Relaxed structures from a DFT study of an adlayer of CO on Ni/Si-terminated NiSi(111)

They can include metastable forms and reference structures, such as a clean host or a free molecule. Learned potentials proposed many of the starting structures, and made any amorphous part.

A slab (CNi42OSi48), relaxed in rev-vdW-DF2 with the first 51 atoms held:
92
Lattice="12.2077 0 0 -3.6401 9.4845 0 0 0 25" pbc="T T F"
Si 10.925 0.632 6
Si 5.643 3.794 6
Si 0.36 6.955 6
Ni 10.224 2.833 6.214
Ni 4.942 5.995 6.214
Ni -0.341 9.156 6.214
Si 5.426 0.475 6.349
Si 0.144 3.637 6.349
Si 7.069 6.798 6.349
Si 1.746 1.488 6.425
Si 8.671 4.65 6.425
Si 3.389 7.811 6.425
Ni 3.874 2.291 6.56
Ni -1.409 5.453 6.56
Ni 5.516 8.614 6.56
Si 8.455 1.331 6.774
Si 3.172 4.492 6.774
Si -2.11 7.654 6.774
Ni 6.365 2.25 7.511
Ni 1.083 5.412 7.511
Ni 8.008 8.573 7.511
Ni -0.119 1.743 7.78
Ni 6.806 4.905 7.78
Ni 1.523 8.066 7.78
Si 9.998 2.662 8.517
Si 4.716 5.824 8.517
Si -0.567 8.985 8.517
Ni 2.372 1.702 8.731
Ni 9.297 4.863 8.731
Ni 4.015 8.025 8.731
Si 6.102 0.357 8.942
Si 4.499 2.505 8.866
Si 0.82 3.518 8.942
Si -0.783 5.667 8.866
Si 7.745 6.68 8.942
Si 6.142 8.828 8.866
Ni 8.229 1.16 9.077
Ni 2.947 4.321 9.077
Ni -2.336 7.483 9.077
Si 0.603 0.2 9.291
Si 7.528 3.361 9.291
Si 2.246 6.522 9.291
Ni 10.721 1.119 10.028
Ni 5.438 4.28 10.028
Ni 0.156 7.441 10.028
Ni 4.236 0.612 10.296
Ni -1.046 3.773 10.296
Ni 5.879 6.934 10.296
Si 2.147 1.531 11.033
Si 9.072 4.692 11.033
Si 3.789 7.854 11.033
Ni 6.73 0.561 11.216
Ni 8.361 6.871 11.237
Ni 1.439 3.739 11.251
Si 8.854 1.351 11.42
Si 3.582 4.513 11.413
Si -1.707 7.655 11.412
Si 5.182 2.363 11.479
Si -0.102 5.55 11.461
Si 6.815 8.686 11.469
Ni 7.311 3.173 11.592
Ni 2.028 6.333 11.59
Ni -3.235 9.481 11.58
Si -0.289 2.221 11.727
Si 6.578 5.394 11.791
Si 1.358 8.56 11.793
Ni -0.751 9.437 12.506
Ni 9.77 3.127 12.58
Ni 4.461 6.314 12.562
Ni 3.302 2.596 12.836
Ni -1.99 5.758 12.822
Ni 4.954 8.977 12.893
Si 6.577 0.32 13.647
Si 8.172 6.505 13.636
Ni 5.694 2.539 13.726
Si 1.335 3.49 13.679
Ni 0.433 5.659 13.732
Ni 7.447 8.771 13.697
Ni -0.181 1.719 13.854
Si 9.77 1.135 13.974
Si 7.7 3.467 13.971
Si 4.129 4.396 14.042
Ni 6.272 5.121 13.996
Si 2.564 6.367 13.968
Si -1.003 7.5 14.015
Ni 1.17 8.175 13.98
Si -2.606 9.292 13.968
Si 4.216 0.882 14.233
Si -1.069 4.04 14.17
Si 5.817 7.299 14.26
C 9.255 2.795 14.668
O 10.162 3.53 15.473

A slab (CNi42OSi48), relaxed in rev-vdW-DF2 with the first 51 atoms held:
92
Lattice="12.2077 0 0 -3.6401 9.4845 0 0 0 25" pbc="T T F"
Si 10.925 0.632 6
Si 5.643 3.794 6
Si 0.36 6.955 6
Ni 10.224 2.833 6.214
Ni 4.942 5.995 6.214
Ni -0.341 9.156 6.214
Si 5.426 0.475 6.349
Si 0.144 3.637 6.349
Si 7.069 6.798 6.349
Si 1.746 1.488 6.425
Si 8.671 4.65 6.425
Si 3.389 7.811 6.425
Ni 3.874 2.291 6.56
Ni -1.409 5.453 6.56
Ni 5.516 8.614 6.56
Si 8.455 1.331 6.774
Si 3.172 4.492 6.774
Si -2.11 7.654 6.774
Ni 6.365 2.25 7.511
Ni 1.083 5.412 7.511
Ni 8.008 8.573 7.511
Ni -0.119 1.743 7.78
Ni 6.806 4.905 7.78
Ni 1.523 8.066 7.78
Si 9.998 2.662 8.517
Si 4.716 5.824 8.517
Si -0.567 8.985 8.517
Ni 2.372 1.702 8.731
Ni 9.297 4.863 8.731
Ni 4.015 8.025 8.731
Si 6.102 0.357 8.942
Si 4.499 2.505 8.866
Si 0.82 3.518 8.942
Si -0.783 5.667 8.866
Si 7.745 6.68 8.942
Si 6.142 8.828 8.866
Ni 8.229 1.16 9.077
Ni 2.947 4.321 9.077
Ni -2.336 7.483 9.077
Si 0.603 0.2 9.291
Si 7.528 3.361 9.291
Si 2.246 6.522 9.291
Ni 10.721 1.119 10.028
Ni 5.438 4.28 10.028
Ni 0.156 7.441 10.028
Ni 4.236 0.612 10.296
Ni -1.046 3.773 10.296
Ni 5.879 6.934 10.296
Si 2.147 1.531 11.033
Si 9.072 4.692 11.033
Si 3.789 7.854 11.033
Ni 1.445 3.716 11.218
Ni 6.694 0.576 11.32
Ni 8.337 6.891 11.306
Si 8.861 1.367 11.412
Si 3.585 4.521 11.424
Si -1.704 7.645 11.422
Si 6.844 8.724 11.369
Si 5.158 2.386 11.479
Ni 7.312 3.153 11.54
Si -0.109 5.521 11.507
Ni 0.42 0.012 11.563
Ni 2.022 6.321 11.567
Si -0.318 2.228 11.797
Si 6.58 5.361 11.824
Si 1.329 8.528 11.797
Ni -0.768 9.457 12.528
Ni 4.461 6.315 12.595
Ni 9.698 3.102 12.704
Ni 4.982 8.913 12.659
Ni 3.278 2.615 12.856
Ni -2.009 5.744 12.863
Ni 7.476 8.768 13.544
Si 1.261 3.462 13.618
Ni 5.742 2.539 13.695
Ni 0.43 5.703 13.737
Si 8.16 6.539 13.686
Si 6.515 0.269 13.815
Si 0.982 0.052 13.926
Si 7.778 3.523 13.853
Si 2.552 6.449 13.944
Si 9.621 1.063 14.035
Ni -0.476 1.847 13.991
Si 4.141 4.415 14.032
Si -1.081 7.555 14.025
Ni 1.111 8.217 13.998
Ni 6.278 5.177 14.055
Si 4.156 0.945 14.258
Si -1.061 4.073 14.288
Si 5.726 7.426 14.277
C 4.534 9.469 14.623
O 4.862 8.369 15.447

A slab (CNi42OSi48), relaxed in rev-vdW-DF2 with the first 51 atoms held:
92
Lattice="12.2077 0 0 -3.6401 9.4845 0 0 0 25" pbc="T T F"
Si 10.925 0.632 6
Si 5.643 3.794 6
Si 0.36 6.955 6
Ni 10.224 2.833 6.214
Ni 4.942 5.995 6.214
Ni -0.341 9.156 6.214
Si 5.426 0.475 6.349
Si 0.144 3.637 6.349
Si 7.069 6.798 6.349
Si 1.746 1.488 6.425
Si 8.671 4.65 6.425
Si 3.389 7.811 6.425
Ni 3.874 2.291 6.56
Ni -1.409 5.453 6.56
Ni 5.516 8.614 6.56
Si 8.455 1.331 6.774
Si 3.172 4.492 6.774
Si -2.11 7.654 6.774
Ni 6.365 2.25 7.511
Ni 1.083 5.412 7.511
Ni 8.008 8.573 7.511
Ni -0.119 1.743 7.78
Ni 6.806 4.905 7.78
Ni 1.523 8.066 7.78
Si 9.998 2.662 8.517
Si 4.716 5.824 8.517
Si -0.567 8.985 8.517
Ni 2.372 1.702 8.731
Ni 9.297 4.863 8.731
Ni 4.015 8.025 8.731
Si 6.102 0.357 8.942
Si 4.499 2.505 8.866
Si 0.82 3.518 8.942
Si -0.783 5.667 8.866
Si 7.745 6.68 8.942
Si 6.142 8.828 8.866
Ni 8.229 1.16 9.077
Ni 2.947 4.321 9.077
Ni -2.336 7.483 9.077
Si 0.603 0.2 9.291
Si 7.528 3.361 9.291
Si 2.246 6.522 9.291
Ni 10.721 1.119 10.028
Ni 5.438 4.28 10.028
Ni 0.156 7.441 10.028
Ni 4.236 0.612 10.296
Ni -1.046 3.773 10.296
Ni 5.879 6.934 10.296
Si 2.147 1.531 11.033
Si 9.072 4.692 11.033
Si 3.789 7.854 11.033
Ni 6.729 0.557 11.205
Ni 1.44 3.726 11.235
Ni 8.374 6.879 11.233
Si 8.862 1.337 11.413
Si 3.576 4.499 11.404
Si -1.699 7.665 11.418
Si 5.176 2.369 11.472
Si -0.104 5.535 11.461
Si 6.814 8.69 11.483
Ni 0.381 0.001 11.569
Ni 7.31 3.163 11.575
Ni 2.034 6.362 11.628
Si -0.318 2.221 11.787
Si 6.614 5.386 11.789
Si 1.321 8.562 11.822
Ni 9.773 3.132 12.533
Ni 4.487 6.283 12.536
Ni -0.8 9.456 12.525
Ni 3.294 2.596 12.834
Ni 4.925 8.931 12.847
Ni -1.983 5.769 12.853
Si 6.582 0.356 13.589
Si 1.262 3.396 13.623
Si 8.206 6.595 13.639
Ni 5.731 2.524 13.71
Ni 0.431 5.646 13.68
Ni 7.365 8.83 13.712
Si 0.935 0.031 13.923
Si 7.875 3.192 13.94
Si 9.499 1.235 14.032
Ni -0.503 1.842 13.98
Si 4.269 4.331 14.039
Ni 6.448 5.013 13.978
Si 2.606 6.101 13.976
Si -1.072 7.57 14.043
Ni 1.13 8.221 14.072
Si 4.182 0.919 14.226
Si -1.092 4.048 14.227
Si 5.836 7.219 14.203
C 2.451 7.537 15.286
O 2.78 7.781 16.398

A slab (CNi42OSi48), relaxed in rev-vdW-DF2 with the first 51 atoms held:
92
Lattice="12.2077 0 0 -3.6401 9.4845 0 0 0 25" pbc="T T F"
Si 10.925 0.632 6
Si 5.643 3.794 6
Si 0.36 6.955 6
Ni 10.224 2.833 6.214
Ni 4.942 5.995 6.214
Ni -0.341 9.156 6.214
Si 5.426 0.475 6.349
Si 0.144 3.637 6.349
Si 7.069 6.798 6.349
Si 1.746 1.488 6.425
Si 8.671 4.65 6.425
Si 3.389 7.811 6.425
Ni 3.874 2.291 6.56
Ni -1.409 5.453 6.56
Ni 5.516 8.614 6.56
Si 8.455 1.331 6.774
Si 3.172 4.492 6.774
Si -2.11 7.654 6.774
Ni 6.365 2.25 7.511
Ni 1.083 5.412 7.511
Ni 8.008 8.573 7.511
Ni -0.119 1.743 7.78
Ni 6.806 4.905 7.78
Ni 1.523 8.066 7.78
Si 9.998 2.662 8.517
Si 4.716 5.824 8.517
Si -0.567 8.985 8.517
Ni 2.372 1.702 8.731
Ni 9.297 4.863 8.731
Ni 4.015 8.025 8.731
Si 6.102 0.357 8.942
Si 4.499 2.505 8.866
Si 0.82 3.518 8.942
Si -0.783 5.667 8.866
Si 7.745 6.68 8.942
Si 6.142 8.828 8.866
Ni 8.229 1.16 9.077
Ni 2.947 4.321 9.077
Ni -2.336 7.483 9.077
Si 0.603 0.2 9.291
Si 7.528 3.361 9.291
Si 2.246 6.522 9.291
Ni 10.721 1.119 10.028
Ni 5.438 4.28 10.028
Ni 0.156 7.441 10.028
Ni 4.236 0.612 10.296
Ni -1.046 3.773 10.296
Ni 5.879 6.934 10.296
Si 2.147 1.531 11.033
Si 9.072 4.692 11.033
Si 3.789 7.854 11.033
Ni 6.723 0.563 11.225
Ni 1.441 3.72 11.223
Ni 8.365 6.877 11.225
Si 8.862 1.356 11.395
Si 3.575 4.51 11.403
Si -1.703 7.666 11.414
Si 5.157 2.368 11.456
Si -0.111 5.53 11.488
Si 6.82 8.699 11.465
Ni 0.385 0.005 11.586
Ni 7.3 3.16 11.553
Ni 2.027 6.329 11.581
Si -0.314 2.226 11.792
Si 1.326 8.547 11.79
Si 6.606 5.383 11.856
Ni 9.771 3.14 12.533
Ni -0.791 9.462 12.535
Ni 4.488 6.294 12.583
Ni 3.28 2.6 12.847
Ni 4.92 8.97 12.818
Ni -1.996 5.773 12.856
Si 6.543 0.282 13.626
Si 1.266 3.461 13.622
Si 8.23 6.663 13.603
Ni 5.711 2.502 13.67
Ni 0.425 5.691 13.721
Ni 7.382 8.874 13.706
Si 7.847 3.132 13.871
Si 0.962 0.064 13.952
Si 9.518 1.245 14.028
Ni -0.489 1.873 13.988
Si 4.163 4.382 13.972
Si 2.55 6.368 13.958
Si -1.071 7.578 14.036
Ni 1.14 8.19 13.982
Si -1.095 4.074 14.242
Ni 6.403 5.065 14.201
Si 5.827 7.342 14.15
Si 4.18 0.904 14.251
C 6.571 5.084 15.977
O 6.718 5.068 17.118

A slab (C4Ni42O4Si48), relaxed in rev-vdW-DF2 with the first 51 atoms held:
98
Lattice="12.2077 0 0 -3.6401 9.4845 0 0 0 25" pbc="T T F"
Si 10.925 0.632 6
Si 5.643 3.794 6
Si 0.36 6.955 6
Ni 10.224 2.833 6.214
Ni 4.942 5.995 6.214
Ni -0.341 9.156 6.214
Si 5.426 0.475 6.349
Si 0.144 3.637 6.349
Si 7.069 6.798 6.349
Si 1.746 1.488 6.425
Si 8.671 4.65 6.425
Si 3.389 7.811 6.425
Ni 3.874 2.291 6.56
Ni -1.409 5.453 6.56
Ni 5.516 8.614 6.56
Si 8.455 1.331 6.774
Si 3.172 4.492 6.774
Si -2.11 7.654 6.774
Ni 6.365 2.25 7.511
Ni 1.083 5.412 7.511
Ni 8.008 8.573 7.511
Ni -0.119 1.743 7.78
Ni 6.806 4.905 7.78
Ni 1.523 8.066 7.78
Si 9.998 2.662 8.517
Si 4.716 5.824 8.517
Si -0.567 8.985 8.517
Ni 2.372 1.702 8.731
Ni 9.297 4.863 8.731
Ni 4.015 8.025 8.731
Si 6.102 0.357 8.942
Si 4.499 2.505 8.866
Si 0.82 3.518 8.942
Si -0.783 5.667 8.866
Si 7.745 6.68 8.942
Si 6.142 8.828 8.866
Ni 8.229 1.16 9.077
Ni 2.947 4.321 9.077
Ni -2.336 7.483 9.077
Si 0.603 0.2 9.291
Si 7.528 3.361 9.291
Si 2.246 6.522 9.291
Ni 10.721 1.119 10.028
Ni 5.438 4.28 10.028
Ni 0.156 7.441 10.028
Ni 4.236 0.612 10.296
Ni -1.046 3.773 10.296
Ni 5.879 6.934 10.296
Si 2.147 1.531 11.033
Si 9.072 4.692 11.033
Si 3.789 7.854 11.033
Si 5.19 2.417 11.341
Ni 1.412 3.742 11.301
Ni 8.346 6.884 11.278
Ni 6.667 0.583 11.376
Si 8.859 1.365 11.406
Si 3.581 4.556 11.404
Si -1.697 7.684 11.411
Si 6.839 8.726 11.38
Ni 7.339 3.171 11.527
Si -0.125 5.548 11.464
Ni 2.023 6.318 11.523
Ni 0.418 0.01 11.575
Si -0.315 2.217 11.806
Si 6.581 5.373 11.902
Si 1.301 8.509 11.898
Ni 3.323 2.61 12.64
Ni -0.761 9.474 12.617
Ni 9.732 3.106 12.688
Ni 4.435 6.276 12.744
Ni 4.955 8.92 12.667
Ni -2.008 5.739 12.844
Ni 5.829 2.463 13.504
Si 8.201 6.627 13.641
Ni 7.457 8.812 13.567
Ni 0.439 5.695 13.676
Si 6.509 0.299 13.838
Si 1.223 3.455 13.803
Si 7.794 3.494 13.798
Si 2.459 6.68 13.788
Si 0.957 0.124 13.961
Si 9.597 1.087 14.04
Ni -0.504 1.884 14.014
Si 4.295 4.25 13.968
Si -1.163 7.564 13.969
Si 4.048 1.207 14.274
Si -1.112 4.116 14.329
Ni 6.319 5.24 14.326
Si 5.706 7.515 14.291
Ni 0.997 8.408 14.31
C 2.87 3.202 14.635
C 8.155 0.02 14.663
O 3.213 2.108 15.475
O 4.862 8.411 15.496
C 6.369 5.225 16.111
C 1.012 8.399 16.095
O 1.066 8.364 17.241
O 6.435 5.186 17.257

A slab (C4Ni42O4Si48), relaxed in rev-vdW-DF2 with the first 51 atoms held:
98
Lattice="12.2077 0 0 -3.6401 9.4845 0 0 0 25" pbc="T T F"
Si 10.925 0.632 6
Si 5.643 3.794 6
Si 0.36 6.955 6
Ni 10.224 2.833 6.214
Ni 4.942 5.995 6.214
Ni -0.341 9.156 6.214
Si 5.426 0.475 6.349
Si 0.144 3.637 6.349
Si 7.069 6.798 6.349
Si 1.746 1.488 6.425
Si 8.671 4.65 6.425
Si 3.389 7.811 6.425
Ni 3.874 2.291 6.56
Ni -1.409 5.453 6.56
Ni 5.516 8.614 6.56
Si 8.455 1.331 6.774
Si 3.172 4.492 6.774
Si -2.11 7.654 6.774
Ni 6.365 2.25 7.511
Ni 1.083 5.412 7.511
Ni 8.008 8.573 7.511
Ni -0.119 1.743 7.78
Ni 6.806 4.905 7.78
Ni 1.523 8.066 7.78
Si 9.998 2.662 8.517
Si 4.716 5.824 8.517
Si -0.567 8.985 8.517
Ni 2.372 1.702 8.731
Ni 9.297 4.863 8.731
Ni 4.015 8.025 8.731
Si 6.102 0.357 8.942
Si 4.499 2.505 8.866
Si 0.82 3.518 8.942
Si -0.783 5.667 8.866
Si 7.745 6.68 8.942
Si 6.142 8.828 8.866
Ni 8.229 1.16 9.077
Ni 2.947 4.321 9.077
Ni -2.336 7.483 9.077
Si 0.603 0.2 9.291
Si 7.528 3.361 9.291
Si 2.246 6.522 9.291
Ni 10.721 1.119 10.028
Ni 5.438 4.28 10.028
Ni 0.156 7.441 10.028
Ni 4.236 0.612 10.296
Ni -1.046 3.773 10.296
Ni 5.879 6.934 10.296
Si 2.147 1.531 11.033
Si 9.072 4.692 11.033
Si 3.789 7.854 11.033
Si -0.083 5.568 11.347
Ni 6.685 0.576 11.377
Si 8.88 1.355 11.441
Si 5.198 2.408 11.368
Ni 1.397 3.748 11.377
Si 3.589 4.527 11.431
Ni 8.326 6.907 11.388
Si -1.693 7.678 11.431
Si 6.85 8.728 11.37
Ni 7.353 3.148 11.527
Ni 2.057 6.324 11.512
Ni -3.208 9.473 11.527
Si -0.323 2.187 11.833
Si 6.597 5.349 11.833
Si 1.317 8.515 11.904
Ni 3.329 2.575 12.67
Ni 9.729 3.103 12.734
Ni -1.934 5.696 12.668
Ni 4.448 6.273 12.716
Ni 4.989 8.866 12.674
Ni -0.806 9.413 12.748
Ni 5.849 2.498 13.549
Ni 0.556 5.588 13.505
Ni 7.498 8.797 13.552
Si 6.516 0.306 13.811
Si 0.903 0.369 13.836
Si 7.823 3.561 13.832
Si 2.505 6.636 13.781
Si 1.214 3.42 13.884
Si 8.143 6.591 13.867
Si 9.601 1.057 14.014
Si 4.3 4.246 14.03
Si -0.968 7.373 13.961
Ni -0.582 1.997 14.091
Ni 6.334 5.179 14.096
Si 4.072 1.191 14.306
Si -1.191 4.274 14.349
Si 5.729 7.449 14.348
Ni 1.055 8.373 14.332
C -2.386 6.318 14.645
C 4.518 9.479 14.637
C 2.881 3.17 14.675
O 3.247 2.087 15.516
O 10.172 5.256 15.502
O 4.844 8.411 15.494
C 1.152 8.3 16.117
O 1.272 8.228 17.255

A slab (C4Ni42O4Si48), relaxed in rev-vdW-DF2 with the first 51 atoms held:
98
Lattice="12.2077 0 0 -3.6401 9.4845 0 0 0 25" pbc="T T F"
Si 10.925 0.632 6
Si 5.643 3.794 6
Si 0.36 6.955 6
Ni 10.224 2.833 6.214
Ni 4.942 5.995 6.214
Ni -0.341 9.156 6.214
Si 5.426 0.475 6.349
Si 0.144 3.637 6.349
Si 7.069 6.798 6.349
Si 1.746 1.488 6.425
Si 8.671 4.65 6.425
Si 3.389 7.811 6.425
Ni 3.874 2.291 6.56
Ni -1.409 5.453 6.56
Ni 5.516 8.614 6.56
Si 8.455 1.331 6.774
Si 3.172 4.492 6.774
Si -2.11 7.654 6.774
Ni 6.365 2.25 7.511
Ni 1.083 5.412 7.511
Ni 8.008 8.573 7.511
Ni -0.119 1.743 7.78
Ni 6.806 4.905 7.78
Ni 1.523 8.066 7.78
Si 9.998 2.662 8.517
Si 4.716 5.824 8.517
Si -0.567 8.985 8.517
Ni 2.372 1.702 8.731
Ni 9.297 4.863 8.731
Ni 4.015 8.025 8.731
Si 6.102 0.357 8.942
Si 4.499 2.505 8.866
Si 0.82 3.518 8.942
Si -0.783 5.667 8.866
Si 7.745 6.68 8.942
Si 6.142 8.828 8.866
Ni 8.229 1.16 9.077
Ni 2.947 4.321 9.077
Ni -2.336 7.483 9.077
Si 0.603 0.2 9.291
Si 7.528 3.361 9.291
Si 2.246 6.522 9.291
Ni 10.721 1.119 10.028
Ni 5.438 4.28 10.028
Ni 0.156 7.441 10.028
Ni 4.236 0.612 10.296
Ni -1.046 3.773 10.296
Ni 5.879 6.934 10.296
Si 2.147 1.531 11.033
Si 9.072 4.692 11.033
Si 3.789 7.854 11.033
Ni 6.695 0.573 11.299
Ni 1.411 3.744 11.304
Si -0.095 5.565 11.342
Si 8.872 1.391 11.412
Si 3.585 4.526 11.398
Ni 8.319 6.905 11.381
Si -1.704 7.688 11.417
Si 6.837 8.739 11.365
Ni 0.422 0.001 11.545
Si 5.163 2.386 11.455
Ni 7.307 3.153 11.528
Ni 2.054 6.327 11.54
Si -0.341 2.203 11.823
Si 6.595 5.35 11.893
Si 1.33 8.538 11.874
Ni 4.539 6.312 12.594
Ni 4.965 8.938 12.645
Ni 9.69 3.118 12.74
Ni -1.949 5.714 12.665
Ni -0.805 9.415 12.742
Ni 3.266 2.6 12.813
Ni 0.539 5.569 13.501
Ni 7.479 8.815 13.556
Ni 5.726 2.553 13.674
Si 1.234 3.374 13.678
Si 6.49 0.334 13.759
Si 7.746 3.545 13.789
Si 8.17 6.628 13.829
Si 0.902 0.36 13.863
Si 2.597 6.345 13.861
Si 9.57 1.085 14.033
Si 4.162 4.391 13.952
Si -0.954 7.372 13.963
Ni -0.606 2.001 14.07
Ni 1.152 8.2 14.224
Si -1.196 4.268 14.318
Ni 6.293 5.262 14.32
Si 5.678 7.537 14.272
Si 4.105 1.093 14.351
C 8.112 0.027 14.618
C -2.382 6.319 14.64
O 10.165 5.243 15.484
O 4.789 8.41 15.46
C 1.301 8.159 16.007
C 6.317 5.256 16.105
O 1.455 8.108 17.144
O 6.37 5.219 17.251

A slab (C4Ni42O4Si48), relaxed in rev-vdW-DF2 with the first 51 atoms held:
98
Lattice="12.2077 0 0 -3.6401 9.4845 0 0 0 25" pbc="T T F"
Si 10.925 0.632 6
Si 5.643 3.794 6
Si 0.36 6.955 6
Ni 10.224 2.833 6.214
Ni 4.942 5.995 6.214
Ni -0.341 9.156 6.214
Si 5.426 0.475 6.349
Si 0.144 3.637 6.349
Si 7.069 6.798 6.349
Si 1.746 1.488 6.425
Si 8.671 4.65 6.425
Si 3.389 7.811 6.425
Ni 3.874 2.291 6.56
Ni -1.409 5.453 6.56
Ni 5.516 8.614 6.56
Si 8.455 1.331 6.774
Si 3.172 4.492 6.774
Si -2.11 7.654 6.774
Ni 6.365 2.25 7.511
Ni 1.083 5.412 7.511
Ni 8.008 8.573 7.511
Ni -0.119 1.743 7.78
Ni 6.806 4.905 7.78
Ni 1.523 8.066 7.78
Si 9.998 2.662 8.517
Si 4.716 5.824 8.517
Si -0.567 8.985 8.517
Ni 2.372 1.702 8.731
Ni 9.297 4.863 8.731
Ni 4.015 8.025 8.731
Si 6.102 0.357 8.942
Si 4.499 2.505 8.866
Si 0.82 3.518 8.942
Si -0.783 5.667 8.866
Si 7.745 6.68 8.942
Si 6.142 8.828 8.866
Ni 8.229 1.16 9.077
Ni 2.947 4.321 9.077
Ni -2.336 7.483 9.077
Si 0.603 0.2 9.291
Si 7.528 3.361 9.291
Si 2.246 6.522 9.291
Ni 10.721 1.119 10.028
Ni 5.438 4.28 10.028
Ni 0.156 7.441 10.028
Ni 4.236 0.612 10.296
Ni -1.046 3.773 10.296
Ni 5.879 6.934 10.296
Si 2.147 1.531 11.033
Si 9.072 4.692 11.033
Si 3.789 7.854 11.033
Ni 6.695 0.572 11.302
Si 5.179 2.404 11.341
Si -0.082 5.573 11.339
Ni 8.344 6.892 11.306
Si 8.872 1.358 11.421
Ni 1.392 3.753 11.386
Si 3.576 4.529 11.412
Si -1.693 7.7 11.415
Ni 7.328 3.164 11.535
Ni 2.058 6.329 11.52
Si 6.815 8.709 11.471
Ni -3.241 9.466 11.541
Si -0.322 2.185 11.828
Si 6.615 5.374 11.874
Si 1.307 8.524 11.902
Ni 9.804 3.156 12.559
Ni -1.931 5.729 12.643
Ni 3.325 2.576 12.664
Ni 4.482 6.259 12.726
Ni 4.923 8.93 12.822
Ni -0.838 9.416 12.756
Ni 5.82 2.423 13.495
Ni 0.549 5.58 13.505
Si 6.565 0.261 13.665
Si 8.162 6.651 13.748
Ni 7.406 8.902 13.701
Si 0.878 0.419 13.844
Si 7.894 3.171 13.847
Si 2.506 6.603 13.797
Si 1.229 3.414 13.903
Si 9.478 1.243 14.037
Si 4.322 4.226 13.98
Si -0.97 7.367 13.958
Ni -0.613 2.032 14.082
Ni 6.446 5.04 14.225
Si 4.078 1.164 14.292
Si -1.222 4.275 14.315
Si 5.79 7.404 14.3
Ni 1.043 8.364 14.323
C -2.417 6.324 14.598
C 2.911 3.171 14.674
O 10.091 5.239 15.449
O 3.282 2.082 15.508
C 6.617 4.983 16.006
C 1.104 8.335 16.109
O 6.782 4.923 17.14
O 1.183 8.283 17.253

A slab (C6Ni42O6Si48), relaxed in rev-vdW-DF2 with the first 51 atoms held:
102
Lattice="12.2077 0 0 -3.6401 9.4845 0 0 0 25" pbc="T T F"
Si 10.925 0.632 6
Si 5.643 3.794 6
Si 0.36 6.955 6
Ni 10.224 2.833 6.214
Ni 4.942 5.995 6.214
Ni -0.341 9.156 6.214
Si 5.426 0.475 6.349
Si 0.144 3.637 6.349
Si 7.069 6.798 6.349
Si 1.746 1.488 6.425
Si 8.671 4.65 6.425
Si 3.389 7.811 6.425
Ni 3.874 2.291 6.56
Ni -1.409 5.453 6.56
Ni 5.516 8.614 6.56
Si 8.455 1.331 6.774
Si 3.172 4.492 6.774
Si -2.11 7.654 6.774
Ni 6.365 2.25 7.511
Ni 1.083 5.412 7.511
Ni 8.008 8.573 7.511
Ni -0.119 1.743 7.78
Ni 6.806 4.905 7.78
Ni 1.523 8.066 7.78
Si 9.998 2.662 8.517
Si 4.716 5.824 8.517
Si -0.567 8.985 8.517
Ni 2.372 1.702 8.731
Ni 9.297 4.863 8.731
Ni 4.015 8.025 8.731
Si 6.102 0.357 8.942
Si 4.499 2.505 8.866
Si 0.82 3.518 8.942
Si -0.783 5.667 8.866
Si 7.745 6.68 8.942
Si 6.142 8.828 8.866
Ni 8.229 1.16 9.077
Ni 2.947 4.321 9.077
Ni -2.336 7.483 9.077
Si 0.603 0.2 9.291
Si 7.528 3.361 9.291
Si 2.246 6.522 9.291
Ni 10.721 1.119 10.028
Ni 5.438 4.28 10.028
Ni 0.156 7.441 10.028
Ni 4.236 0.612 10.296
Ni -1.046 3.773 10.296
Ni 5.879 6.934 10.296
Si 2.147 1.531 11.033
Si 9.072 4.692 11.033
Si 3.789 7.854 11.033
Si 5.192 2.411 11.344
Si -0.091 5.573 11.344
Si 6.834 8.734 11.344
Ni 6.678 0.583 11.377
Si 8.87 1.375 11.421
Ni 1.396 3.744 11.377
Si 3.588 4.537 11.421
Ni 8.321 6.906 11.377
Si -1.695 7.698 11.421
Ni 0.414 -0.001 11.516
Ni 7.339 3.161 11.516
Ni 2.057 6.322 11.516
Si -0.323 2.192 11.905
Si 6.602 5.354 11.905
Si 1.32 8.515 11.905
Ni 3.331 2.571 12.663
Ni 9.771 3.097 12.747
Ni -1.951 5.733 12.663
Ni 4.488 6.259 12.747
Ni 4.974 8.895 12.663
Ni -0.795 9.42 12.747
Ni 5.839 2.453 13.508
Ni 0.556 5.614 13.508
Ni 7.481 8.775 13.508
Si 0.877 0.336 13.773
Si 6.53 0.299 13.84
Si 1.247 3.46 13.84
Si 7.802 3.498 13.773
Si 8.172 6.622 13.84
Si 2.519 6.66 13.773
Si 9.595 1.072 13.976
Si 4.312 4.234 13.976
Si -0.971 7.395 13.976
Si 4.073 1.191 14.318
Si -1.21 4.352 14.318
Si 5.715 7.514 14.318
Ni -0.579 2.048 14.35
Ni 6.346 5.21 14.35
Ni 1.063 8.371 14.35
C 8.174 0.026 14.667
C 2.892 3.187 14.667
C -2.391 6.348 14.667
O 3.242 2.105 15.515
O 10.167 5.266 15.515
O 4.884 8.428 15.515
C -0.496 1.984 16.137
C 6.429 5.145 16.137
C 1.146 8.306 16.137
O -0.387 1.911 17.277
O 6.537 5.072 17.277
O 1.255 8.234 17.277
